Relaxed surfaces of In3PTe3 (Pmn21)

Miller indices refer to the conventional cell with roughly a = 4.4 Å, b = 17.6 Å, c = 6.3 Å. A slab's termination, or an adsorbate's site, needn't be the most stable one. Unless it was free, the lattice is the bulk crystal's, which may come from another functional.

A (110) slab with H added as an adsorbate (HIn12P4Te12, net moment 1 μB), relaxed in r2SCAN+rVV10 with the first 15 atoms held:
29
Lattice="6.1229 0 0 0 17.8711 0 0 0 22.2297" pbc="T T F"
Te 4.708 14.962 5.628
Te 1.557 7.914 6.178
P 4.417 1.162 6.958
Te 1.276 12.351 7.012
In 5.817 16.978 7.071
In 2.624 10.057 7.454
Te 4.325 5.312 7.677
In 3.001 14.391 7.723
In 5.638 2.998 8.13
In 6.101 7.308 8.353
P 1.588 16.376 8.622
In 3.137 0.495 9.06
Te 4.777 9.726 9.203
Te 1.679 2.817 9.867
Te 4.74 13.498 9.863
Te 1.654 6.558 10.558
In 0.144 15.829 10.699
P 4.603 17.72 11.083
In 2.998 9.018 11.355
In 2.596 13.386 11.647
In 6.072 1.758 11.887
Te 1.263 11.041 12.011
In 5.562 6.17 12.249
Te 4.3 3.764 12.695
P 1.373 15.211 12.812
In 3.217 16.938 13.121
Te 4.514 8.288 13.553
Te 1.902 1.513 13.873
H 4.322 16.614 14.416
